Relaxed structures from a DFT study of a C vacancy near the interface of SiO2 on the polar faces of 4H-SiC

They can include metastable forms and reference structures, such as a clean host or a free molecule. Learned potentials proposed many of the starting structures, and made any amorphous part.

A periodic cell (C90H8O63Si120, charge +2), relaxed in HSE06:
281
Lattice="11.0972 0 0 -0.4268 11.089 0 -0.8096 0.6209 25.9901" pbc="T T T"
C 4.057 4.635 0.508
C 3.165 7.624 0.632
C 7.962 1.047 0.738
C 4.932 1.635 0.655
C 0.966 5.3 0.728
C 6.154 6.863 0.708
C 8.271 9.03 0.708
C 10.848 0.113 0.776
C 1.884 2.382 0.769
C 10.011 3.05 0.803
C 7.03 3.891 0.787
C 9.183 6.068 0.811
C 0.179 8.289 0.813
C 5.303 9.817 0.789
C 2.315 10.561 0.768
Si 3.626 2.901 1.224
Si 2.749 5.851 1.165
Si 6.595 2.176 1.346
Si 5.732 5.13 1.288
Si 7.852 7.321 1.345
Si 4.873 8.083 1.323
Si 1.892 8.817 1.336
Si 7.035 10.327 1.262
Si 4.031 11.044 1.35
Si 1.455 0.662 1.376
Si 0.603 3.58 1.387
Si 8.737 4.319 1.391
Si -0.228 6.583 1.437
Si 9.978 9.5 1.375
Si 9.633 1.365 1.501
C 2.748 5.842 3.13
C 6.593 2.154 3.243
C 3.619 2.901 3.166
C 5.726 5.112 3.199
C 7.874 7.318 3.236
C 4.877 8.069 3.219
C 1.9 8.803 3.236
C 7.034 10.311 3.195
C 4.033 11.035 3.248
C 1.464 0.668 3.267
C 9.6 1.387 3.342
C 0.618 3.608 3.272
C 8.733 4.357 3.27
C -0.223 6.571 3.296
C 9.997 9.52 3.264
Si 6.18 0.432 3.827
Si 3.175 1.188 3.82
Si 5.308 3.391 3.834
Si 2.337 4.128 3.817
Si 7.436 5.595 3.849
Si 4.445 6.337 3.816
Si 1.494 7.067 3.846
Si 6.593 8.568 3.825
Si 3.601 9.295 3.828
Si 0.206 1.898 3.918
Si 8.3 2.635 3.886
Si 10.443 4.844 3.89
Si 9.58 7.802 3.883
Si 0.612 10.024 3.872
Si 8.726 10.75 3.895
C 5.311 3.383 5.744
C 2.344 4.123 5.737
C 7.44 5.595 5.746
C 4.451 6.345 5.729
C 1.494 7.072 5.749
C 6.588 8.565 5.733
C 6.176 0.42 5.76
C 3.175 1.179 5.764
C 0.201 1.895 5.799
C 8.293 2.629 5.775
C 10.443 4.847 5.773
C 9.583 7.806 5.771
C 3.601 9.292 5.763
C 0.618 10.028 5.774
C 8.719 10.754 5.782
Si 4.032 11.024 6.144
Si 1.467 0.661 6.392
Si 9.577 1.395 6.382
Si 6.584 2.152 6.368
Si 3.618 2.905 6.377
Si 0.639 3.629 6.379
Si 8.727 4.362 6.369
Si 5.731 5.117 6.354
Si 2.762 5.843 6.379
Si -0.219 6.576 6.367
Si 7.866 7.324 6.356
Si 4.895 8.059 6.358
Si 1.89 8.793 6.377
Si 10.003 9.527 6.392
Si 7.02 10.266 6.386
C 8.729 4.355 8.247
C 5.721 5.116 8.241
C -0.208 6.586 8.244
C 7.859 7.337 8.234
C 1.501 0.676 8.284
C 9.581 1.392 8.256
C 6.572 2.109 8.256
C 3.611 2.866 8.28
C 0.646 3.628 8.258
C 2.759 5.838 8.279
C 4.872 8.081 8.258
C 1.924 8.804 8.271
C 10.008 9.54 8.28
C 6.996 10.296 8.28
Si 6.994 3.871 8.843
Si 9.164 6.116 8.828
Si 7.886 0.923 8.931
Si 1.902 2.411 8.938
Si 10.041 3.109 8.855
Si 4.037 4.618 8.93
Si 1.05 5.347 8.918
Si 6.174 6.83 8.898
Si 3.186 7.555 8.929
Si 0.186 8.299 8.909
Si 8.299 9.038 8.913
Si -0.672 11.263 8.918
Si 4.906 1.75 9.001
Si 5.374 9.721 8.973
Si 2.251 10.5 8.959
C 10.054 3.095 10.709
C 6.982 3.848 10.684
C 9.162 6.125 10.67
C 7.883 0.926 10.827
C 1.908 2.415 10.83
C 4.038 4.608 10.825
C 1.051 5.345 10.82
C 6.164 6.834 10.784
C 3.194 7.566 10.821
C 0.196 8.298 10.788
C 8.295 9.049 10.796
C 5.306 9.79 10.828
C 2.339 10.528 10.802
C -0.664 11.277 10.798
C 4.881 1.648 10.873
Si 8.736 4.358 11.098
Si 1.466 0.69 11.42
Si 5.772 5.093 11.399
Si -0.259 6.56 11.406
Si 7.884 7.299 11.398
Si 1.896 8.785 11.431
Si 10.016 9.545 11.405
Si 9.593 1.433 11.469
Si 6.624 2.171 11.47
Si 3.588 2.912 11.522
Si 0.599 3.628 11.469
Si 2.76 5.84 11.466
Si 4.896 8.048 11.482
Si 7.035 10.288 11.456
Si 4.024 10.999 11.506
C 8.739 4.338 12.818
C 1.479 0.678 13.262
C 5.819 5.083 13.267
C -0.286 6.533 13.297
C 7.901 7.269 13.281
C 1.879 8.799 13.291
C 10.017 9.559 13.263
C 7.019 10.281 13.328
C 9.584 1.453 13.431
C 6.62 2.179 13.383
C 0.563 3.627 13.408
C 2.785 5.86 13.359
C 4.92 8.057 13.404
C 4.02 10.981 13.402
C 3.582 2.923 13.464
Si 7.639 5.436 13.798
Si 8.359 2.884 13.884
Si 10.193 4.793 13.851
Si 4.557 6.297 13.931
Si 1.42 7.072 13.902
Si 9.595 7.815 13.853
Si 0.617 10.048 13.89
Si 8.732 10.774 13.938
Si 6.172 0.432 13.98
Si 3.16 1.148 13.972
Si 0.227 1.875 14.002
Si 5.35 3.42 13.971
Si 6.667 8.525 13.968
Si 3.554 9.212 14.048
Si 2.24 4.201 14.054
C 8.719 4.408 15.136
H 1.258 7.153 15.347
O 4.803 6.163 15.548
O 9.538 7.945 15.475
O 0.668 10.218 15.524
O 6.056 0.447 15.585
O 2.952 1.022 15.591
O 0.436 1.66 15.648
O 5.516 3.636 15.59
O 6.994 8.561 15.587
O 3.321 8.934 15.65
O 8.735 10.509 15.559
O 1.976 4.492 15.656
Si 8.488 9.001 16.139
Si 1.528 0.543 16.232
H 8.702 4.447 16.221
Si 5.183 4.917 16.531
H 10.409 1.804 17.118
Si 2.387 5.137 17.103
O 2.435 6.751 17.074
Si 3.07 8.245 17.124
Si 6.218 0.748 17.159
O 7.453 1.77 17.318
O 3.867 4.568 17.389
O 4.885 1.46 17.747
O 6.263 5.281 17.659
O 8.751 8.943 17.699
O 4.528 8.188 17.793
O 1.22 11.493 17.824
O 6.065 10.398 17.854
O 10.013 1.545 17.956
O 2.069 9.101 18.057
O 1.497 4.588 18.328
Si 8.601 2.159 18.39
O 8.707 3.781 18.499
Si 5.572 9.067 18.644
O 8.942 6.478 18.706
Si 8.384 7.981 18.945
Si 1.469 10.317 18.946
O 6.774 8.068 19.041
Si 4.546 2.217 19.146
O 2.985 2.607 19.267
Si 5.874 5.038 19.26
O 5.475 3.485 19.409
Si 8.692 5.071 19.483
Si 1.879 3.707 19.652
H 4.822 5.936 19.727
O 0.058 10.018 19.653
O 8.162 1.464 19.782
O 4.857 9.559 19.988
O 7.22 5.225 20.135
O 0.528 3.001 20.191
O 2.504 10.653 20.163
O 4.95 1.164 20.291
O 9.042 8.59 20.27
O 9.786 4.847 20.64
Si 4.052 10.765 20.671
Si 10.083 9.69 20.816
O 2.433 4.656 20.872
Si 8.67 1.166 21.279
Si -0.516 3.594 21.29
O 9.241 10.977 21.312
O 9.538 2.459 21.74
O 1.058 6.701 21.762
O -0.24 9.02 22.074
O 7.35 0.935 22.213
Si 1.651 5.246 22.168
O 4.515 10.677 22.223
O 0.41 4.22 22.487
Si 0.196 7.638 22.755
Si 5.624 11.524 23.059
O 9.976 6.795 23.221
O 2.531 5.497 23.508
O 5.226 1.562 23.848
O 8.823 4.468 24.133
O 1.141 7.922 24.051
O 4.125 3.701 24.245
O 9.759 2.037 24.341
O 5.078 5.992 24.328
O 3.934 8.185 24.286
O 6.68 8.243 24.303
O 6.162 10.652 24.303
O 2.622 1.59 24.386
O 2.387 10.121 24.354
O 8.712 10.377 24.36
O -0.002 11.248 24.353
Si 9.593 5.88 24.483
Si 3.678 5.176 24.6
Si 4.081 2.203 24.748
Si 5.318 7.516 24.823
Si 2.437 8.563 24.763
Si 7.313 9.675 24.836
Si 1.498 11.325 24.907
Si 9.629 11.631 24.895
Si 8.794 3.125 25.061
O -0.1 5.658 25.313
O 7.446 2.145 25.359
O 8.565 6.772 25.376
H 0.99 3.012 25.664
H 6.251 4.5 25.682
H -0.65 8.862 25.709
H 4.465 10.449 25.686

A periodic cell (C90H8O63Si120, charge +1, net moment 1 μB), relaxed in HSE06:
281
Lattice="11.0972 0 0 -0.4268 11.089 0 -0.8096 0.6209 25.9901" pbc="T T T"
C 4.046 4.629 0.509
C 3.153 7.618 0.632
C 7.947 1.042 0.745
C 4.921 1.627 0.654
C 0.954 5.295 0.728
C 6.141 6.855 0.71
C 8.254 9.028 0.714
C 10.834 0.108 0.774
C 1.873 2.376 0.766
C 9.999 3.045 0.803
C 7.015 3.881 0.796
C 9.168 6.061 0.812
C 0.163 8.284 0.809
C 5.29 9.811 0.788
C 2.302 10.554 0.764
Si 3.615 2.894 1.23
Si 2.737 5.845 1.171
Si 5.72 5.123 1.298
Si 4.862 8.077 1.329
Si 1.876 8.811 1.337
Si 7.016 10.324 1.279
Si 1.442 0.656 1.378
Si 6.579 2.166 1.364
Si 0.593 3.574 1.389
Si 8.722 4.312 1.398
Si -0.243 6.578 1.438
Si 7.838 7.316 1.352
Si 9.963 9.495 1.379
Si 4.018 11.037 1.357
Si 9.618 1.359 1.505
C 2.739 5.835 3.129
C 3.609 2.894 3.163
C 5.714 5.105 3.204
C 7.86 7.314 3.239
C 4.865 8.064 3.216
C 1.883 8.795 3.228
C 7.012 10.31 3.208
C 4.013 11.027 3.242
C 1.449 0.662 3.26
C 9.585 1.382 3.341
C 6.575 2.139 3.258
C 0.608 3.604 3.27
C 8.72 4.349 3.272
C -0.238 6.564 3.293
C 9.98 9.516 3.264
Si 3.163 1.177 3.831
Si 5.296 3.383 3.846
Si 2.331 4.118 3.821
Si 4.435 6.336 3.823
Si 1.481 7.059 3.843
Si 6.578 8.566 3.834
Si 3.586 9.29 3.836
Si 6.14 0.418 3.871
Si 0.193 1.892 3.916
Si 8.282 2.625 3.895
Si 10.431 4.836 3.892
Si 7.424 5.589 3.856
Si 9.567 7.797 3.886
Si 0.6 10.019 3.871
Si 8.708 10.746 3.901
C 3.149 1.179 5.741
C 2.342 4.114 5.74
C 7.433 5.593 5.75
C 4.447 6.344 5.734
C 1.48 7.054 5.74
C 6.578 8.564 5.738
C 3.578 9.267 5.732
C 6.113 0.401 5.806
C 0.182 1.896 5.791
C 8.277 2.621 5.779
C 5.303 3.378 5.751
C 10.433 4.84 5.772
C 9.574 7.802 5.771
C 0.606 10.023 5.769
C 8.702 10.753 5.785
Si 3.933 10.985 6.313
Si 1.455 0.668 6.382
Si 9.566 1.394 6.384
Si 6.566 2.135 6.386
Si 3.613 2.882 6.386
Si 0.635 3.624 6.377
Si 8.718 4.356 6.372
Si 5.723 5.112 6.361
Si 2.758 5.835 6.379
Si -0.228 6.569 6.366
Si 7.856 7.325 6.36
Si 4.877 8.07 6.363
Si 1.882 8.774 6.365
Si 9.994 9.527 6.392
Si 6.996 10.272 6.399
C 5.727 5.129 8.247
C -0.207 6.583 8.242
C 7.861 7.343 8.238
C 1.488 0.68 8.27
C 9.593 1.397 8.257
C 6.601 2.133 8.269
C 3.644 2.825 8.291
C 0.661 3.628 8.256
C 8.739 4.362 8.251
C 2.774 5.83 8.277
C 4.873 8.133 8.267
C 1.91 8.779 8.255
C 10.013 9.54 8.277
C 7.021 10.304 8.29
Si 7.005 3.88 8.846
Si 9.168 6.12 8.825
Si 2.31 10.508 8.836
Si 7.902 0.935 8.93
Si 1.924 2.402 8.928
Si 10.055 3.113 8.851
Si 4.051 4.595 8.927
Si 1.061 5.348 8.911
Si 6.168 6.859 8.897
Si 3.196 7.562 8.917
Si 0.194 8.3 8.898
Si 8.305 9.048 8.911
Si -0.659 11.265 8.909
Si 4.963 1.666 9.032
Si 5.365 9.825 8.991
C 10.069 3.101 10.708
C 7 3.859 10.691
C 9.176 6.132 10.671
C 2.379 10.54 10.738
C 7.899 0.934 10.834
C 1.928 2.42 10.825
C 4.053 4.613 10.825
C 1.066 5.35 10.815
C 6.177 6.843 10.786
C 3.211 7.571 10.813
C 0.212 8.306 10.781
C 8.311 9.055 10.799
C -0.646 11.281 10.792
C 4.908 1.67 10.915
C 5.332 9.794 10.856
Si 8.752 4.365 11.098
Si 1.498 0.687 11.388
Si 5.787 5.101 11.397
Si -0.242 6.57 11.397
Si 7.897 7.307 11.394
Si 1.921 8.807 11.396
Si 10.033 9.55 11.396
Si 9.612 1.436 11.462
Si 6.642 2.183 11.482
Si 3.611 2.918 11.523
Si 0.618 3.631 11.459
Si 2.777 5.848 11.456
Si 4.913 8.059 11.479
Si 7.052 10.294 11.461
Si 4.045 11.011 11.499
C 8.757 4.345 12.819
C 1.502 0.681 13.244
C 5.835 5.09 13.271
C -0.267 6.541 13.292
C 7.917 7.276 13.282
C 1.9 8.813 13.267
C 10.034 9.565 13.259
C 7.039 10.289 13.338
C 9.604 1.458 13.429
C 6.644 2.188 13.4
C 0.581 3.633 13.403
C 2.8 5.868 13.354
C 4.934 8.062 13.409
C 4.034 10.987 13.405
C 3.596 2.933 13.471
Si 10.213 4.801 13.846
Si 7.657 5.443 13.797
Si 9.613 7.822 13.847
Si 8.381 2.891 13.887
Si 4.57 6.304 13.928
Si 1.439 7.087 13.882
Si 0.637 10.054 13.873
Si 8.751 10.781 13.938
Si 6.187 0.437 13.979
Si 3.177 1.155 13.967
Si 0.248 1.878 13.985
Si 5.366 3.426 13.973
Si 2.256 4.209 14.048
Si 6.682 8.532 13.966
Si 3.568 9.221 14.038
C 8.744 4.418 15.136
H 1.283 7.178 15.328
O 9.556 7.95 15.473
O 0.687 10.219 15.512
O 6.062 0.445 15.588
O 2.963 1.029 15.59
O 0.447 1.659 15.638
O 5.527 3.643 15.597
O 4.805 6.169 15.551
O 7.01 8.565 15.59
O 3.326 8.941 15.645
O 8.757 10.514 15.562
O 1.985 4.502 15.654
Si 8.505 9.005 16.133
Si 1.539 0.544 16.219
H 8.729 4.46 16.221
Si 5.187 4.924 16.529
H 10.402 1.788 17.099
Si 2.394 5.144 17.097
O 2.438 6.758 17.078
Si 3.074 8.252 17.113
Si 6.22 0.751 17.156
O 7.451 1.777 17.322
O 3.873 4.577 17.395
O 4.886 1.461 17.748
O 6.265 5.289 17.664
O 8.76 8.943 17.697
O 4.532 8.195 17.789
O 1.219 11.493 17.815
O 10.015 1.549 17.948
O 6.071 10.406 17.862
O 2.076 9.104 18.056
O 1.502 4.596 18.325
Si 8.604 2.16 18.388
O 8.71 3.781 18.508
Si 5.575 9.073 18.641
O 8.941 6.478 18.709
Si 8.386 7.984 18.94
Si 1.471 10.32 18.938
O 6.776 8.073 19.04
Si 4.546 2.22 19.144
O 2.986 2.613 19.266
Si 5.873 5.041 19.26
O 5.477 3.487 19.409
Si 8.691 5.072 19.488
Si 1.88 3.714 19.648
H 4.822 5.937 19.732
O 0.063 10.017 19.654
O 8.169 1.46 19.779
O 4.857 9.562 19.985
O 7.218 5.227 20.139
O 0.526 3.007 20.184
O 2.504 10.66 20.157
O 4.948 1.168 20.291
O 9.044 8.59 20.267
O 9.783 4.849 20.647
Si 4.051 10.768 20.669
Si 10.086 9.688 20.816
O 2.431 4.659 20.872
Si 8.67 1.162 21.279
Si -0.516 3.594 21.289
O 9.242 10.975 21.31
O 9.54 2.456 21.735
O 1.046 6.694 21.763
O -0.244 9.012 22.073
O 7.347 0.934 22.208
Si 1.649 5.243 22.171
O 4.513 10.678 22.219
O 0.412 4.211 22.486
Si 0.185 7.63 22.761
Si 5.619 11.527 23.06
O 9.962 6.787 23.221
O 2.527 5.496 23.508
O 5.217 1.566 23.839
O 8.815 4.458 24.13
O 1.132 7.912 24.051
O 4.109 3.696 24.242
O 9.736 2.027 24.337
O 5.069 5.988 24.326
O 3.922 8.179 24.285
O 6.664 8.245 24.304
O 2.368 10.111 24.347
O 6.155 10.653 24.299
O -0.015 11.25 24.349
O 2.618 1.578 24.381
O 8.7 10.369 24.36
Si 9.579 5.873 24.486
Si 3.67 5.171 24.608
Si 4.072 2.198 24.753
Si 5.306 7.51 24.83
Si 2.425 8.556 24.769
Si 7.299 9.673 24.845
Si 1.486 11.319 24.909
Si 9.616 11.625 24.9
Si 8.779 3.118 25.066
O -0.113 5.658 25.31
O 7.427 2.142 25.363
O 8.543 6.759 25.373
H 0.981 3.008 25.662
H 6.234 4.482 25.692
H -0.672 8.858 25.705
H 4.457 10.444 25.685

A periodic cell (C90H8O63Si120), relaxed in HSE06:
281
Lattice="11.0972 0 0 -0.4268 11.089 0 -0.8096 0.6209 25.9901" pbc="T T T"
C 4.034 4.626 0.512
C 3.139 7.614 0.636
C 4.909 1.622 0.659
C 0.941 5.292 0.731
C 6.127 6.851 0.716
C 8.236 9.028 0.722
C 10.818 0.105 0.776
C 7.931 1.04 0.755
C 1.86 2.373 0.767
C 9.985 3.043 0.806
C 6.999 3.874 0.809
C 9.152 6.057 0.816
C 0.145 8.28 0.808
C 5.276 9.807 0.793
C 2.288 10.55 0.765
Si 3.603 2.889 1.239
Si 2.725 5.841 1.18
Si 5.707 5.119 1.312
Si 4.848 8.075 1.339
Si 1.859 8.807 1.343
Si 6.997 10.323 1.299
Si 1.428 0.653 1.382
Si 6.563 2.159 1.385
Si 0.581 3.571 1.394
Si 8.707 4.308 1.408
Si -0.258 6.574 1.442
Si 7.823 7.313 1.362
Si 9.947 9.493 1.388
Si 4.004 11.033 1.369
Si 9.602 1.356 1.512
C 2.728 5.83 3.132
C 3.598 2.89 3.162
C 5.7 5.102 3.212
C 7.846 7.311 3.245
C 4.853 8.062 3.218
C 1.865 8.789 3.225
C 6.989 10.311 3.226
C 3.993 11.022 3.245
C 1.431 0.659 3.255
C 9.568 1.379 3.343
C 6.556 2.128 3.275
C 0.596 3.602 3.27
C 8.705 4.343 3.278
C -0.254 6.559 3.292
C 9.962 9.514 3.267
Si 3.145 1.172 3.841
Si 2.322 4.112 3.829
Si 4.425 6.337 3.835
Si 1.467 7.053 3.845
Si 6.562 8.565 3.849
Si 3.568 9.286 3.846
Si 6.104 0.409 3.918
Si 0.177 1.89 3.917
Si 8.264 2.619 3.908
Si 5.282 3.378 3.861
Si 10.418 4.831 3.897
Si 7.412 5.586 3.866
Si 9.553 7.795 3.893
Si 0.585 10.016 3.874
Si 8.689 10.745 3.913
C 3.118 1.18 5.723
C 2.339 4.108 5.744
C 4.442 6.348 5.743
C 1.465 7.037 5.733
C 6.567 8.566 5.747
C 3.553 9.253 5.717
C 0.161 1.901 5.783
C 8.259 2.616 5.785
C 5.294 3.375 5.761
C 10.422 4.834 5.773
C 7.426 5.592 5.756
C 9.564 7.8 5.773
C 0.592 10.02 5.766
C 8.685 10.754 5.791
C 6.054 0.386 5.859
Si 1.433 0.676 6.375
Si 9.554 1.395 6.39
Si 6.548 2.123 6.41
Si 3.607 2.86 6.396
Si 0.631 3.622 6.378
Si 8.708 4.351 6.38
Si 5.715 5.112 6.371
Si 2.755 5.829 6.383
Si -0.238 6.562 6.369
Si 7.845 7.327 6.368
Si 4.861 8.087 6.377
Si 1.868 8.755 6.358
Si 9.983 9.527 6.397
Si 6.975 10.278 6.425
Si 3.815 10.954 6.437
C -0.208 6.578 8.242
C 7.863 7.348 8.243
C 1.893 8.755 8.24
C 1.46 0.683 8.256
C 9.604 1.405 8.259
C 6.629 2.151 8.284
C 3.676 2.774 8.3
C 0.676 3.629 8.254
C 8.748 4.368 8.255
C 5.732 5.142 8.253
C 2.789 5.823 8.278
C 4.874 8.195 8.278
C 10.019 9.537 8.277
C 7.057 10.31 8.307
Si 2.363 10.522 8.68
Si 10.069 3.116 8.849
Si 9.17 6.123 8.825
Si 7.923 0.945 8.93
Si 1.942 2.386 8.915
Si 7.013 3.886 8.85
Si 4.066 4.566 8.922
Si 1.073 5.35 8.904
Si 6.159 6.892 8.897
Si 3.207 7.576 8.905
Si 0.2 8.299 8.889
Si 8.314 9.056 8.913
Si -0.651 11.266 8.901
Si 5.032 1.543 9.049
Si 5.364 9.971 9.021
C 10.086 3.105 10.707
C 7.018 3.867 10.697
C 9.19 6.137 10.672
C 2.421 10.55 10.672
C 7.918 0.939 10.839
C 1.947 2.423 10.816
C 4.07 4.613 10.823
C 1.081 5.353 10.81
C 6.191 6.849 10.788
C 3.23 7.575 10.805
C 0.23 8.31 10.774
C 8.33 9.058 10.803
C -0.627 11.282 10.787
C 4.936 1.678 10.939
C 5.364 9.797 10.887
Si 8.768 4.369 11.095
Si 1.532 0.679 11.353
Si 0.639 3.631 11.447
Si 5.801 5.107 11.392
Si 2.796 5.853 11.441
Si -0.224 6.576 11.387
Si 7.911 7.313 11.39
Si 1.948 8.828 11.357
Si 10.052 9.553 11.389
Si 9.632 1.437 11.455
Si 6.659 2.189 11.486
Si 3.635 2.916 11.513
Si 4.933 8.071 11.474
Si 7.071 10.296 11.468
Si 4.067 11.014 11.49
C 8.777 4.348 12.818
C 1.527 0.682 13.224
C 1.923 8.823 13.242
C 5.852 5.094 13.273
C 2.818 5.872 13.345
C -0.248 6.546 13.285
C 7.935 7.28 13.283
C 10.054 9.568 13.256
C 7.063 10.295 13.348
C 9.625 1.462 13.425
C 6.668 2.193 13.409
C 0.601 3.636 13.395
C 4.951 8.065 13.412
C 4.05 10.99 13.407
C 3.613 2.937 13.469
Si 10.236 4.806 13.838
Si 7.677 5.447 13.794
Si 9.633 7.826 13.84
Si 8.403 2.894 13.885
Si 4.585 6.309 13.922
Si 1.461 7.098 13.86
Si 0.66 10.058 13.853
Si 8.774 10.786 13.936
Si 6.203 0.441 13.974
Si 3.195 1.158 13.957
Si 0.27 1.878 13.966
Si 5.383 3.429 13.968
Si 2.276 4.212 14.036
Si 6.699 8.536 13.965
Si 3.585 9.228 14.026
C 8.769 4.424 15.134
H 1.31 7.198 15.306
O 9.577 7.951 15.47
O 0.71 10.218 15.498
O 6.071 0.445 15.588
O 2.977 1.036 15.585
O 0.46 1.656 15.625
O 5.537 3.644 15.598
O 2 4.504 15.647
O 4.808 6.17 15.552
O 7.029 8.568 15.593
O 3.333 8.944 15.639
O 8.784 10.517 15.565
Si 8.526 9.007 16.124
Si 1.553 0.544 16.201
H 8.757 4.467 16.219
Si 5.194 4.925 16.523
Si 6.223 0.759 17.149
H 10.4 1.772 17.078
Si 2.404 5.145 17.087
O 2.445 6.759 17.078
Si 3.078 8.255 17.1
O 7.455 1.783 17.324
O 3.882 4.579 17.398
O 4.891 1.475 17.743
O 6.27 5.288 17.664
O 8.776 8.943 17.692
O 4.532 8.202 17.786
O 1.223 11.49 17.803
O 10.023 1.557 17.939
O 6.069 10.418 17.869
O 2.076 9.099 18.05
O 1.509 4.598 18.318
Si 8.612 2.161 18.384
O 8.713 3.781 18.516
Si 5.577 9.078 18.635
O 8.945 6.479 18.711
Si 8.392 7.988 18.931
Si 1.474 10.32 18.926
O 6.782 8.08 19.03
Si 4.547 2.225 19.141
O 2.986 2.614 19.27
Si 5.872 5.045 19.256
O 5.473 3.493 19.42
Si 8.69 5.075 19.49
Si 1.881 3.719 19.642
H 4.824 5.944 19.729
O 0.069 10.021 19.656
O 8.179 1.457 19.776
O 4.863 9.559 19.987
O 7.216 5.232 20.139
O 2.51 10.66 20.145
O 0.524 3.015 20.176
O 4.953 1.167 20.282
O 9.046 8.593 20.261
O 9.78 4.852 20.653
Si 4.055 10.768 20.662
Si 10.09 9.687 20.814
O 2.428 4.663 20.87
Si 8.671 1.16 21.279
Si -0.516 3.595 21.287
O 9.244 10.973 21.311
O 9.543 2.454 21.731
O 1.034 6.688 21.765
O -0.248 9.005 22.072
O 7.344 0.935 22.203
Si 1.647 5.242 22.174
O 4.511 10.683 22.214
O 0.414 4.205 22.485
Si 0.175 7.623 22.767
Si 5.614 11.532 23.061
O 9.949 6.782 23.224
O 2.524 5.495 23.509
O 5.208 1.572 23.832
O 8.805 4.452 24.13
O 1.122 7.904 24.053
O 4.094 3.692 24.245
O 9.712 2.02 24.337
O 5.059 5.985 24.329
O 3.909 8.174 24.289
O 6.646 8.247 24.31
O 2.348 10.104 24.346
O 6.147 10.657 24.297
O -0.028 11.255 24.35
O 2.614 1.569 24.38
O 8.687 10.363 24.365
Si 9.563 5.868 24.492
Si 3.661 5.168 24.618
Si 4.064 2.194 24.761
Si 5.292 7.507 24.841
Si 2.413 8.552 24.778
Si 7.284 9.674 24.856
Si 1.474 11.315 24.915
Si 9.602 11.622 24.907
Si 8.762 3.114 25.074
O -0.126 5.661 25.311
O 7.408 2.141 25.369
O 8.52 6.749 25.374
H 0.97 3.007 25.663
H 6.215 4.47 25.705
H -0.693 8.856 25.705
H 4.447 10.442 25.69
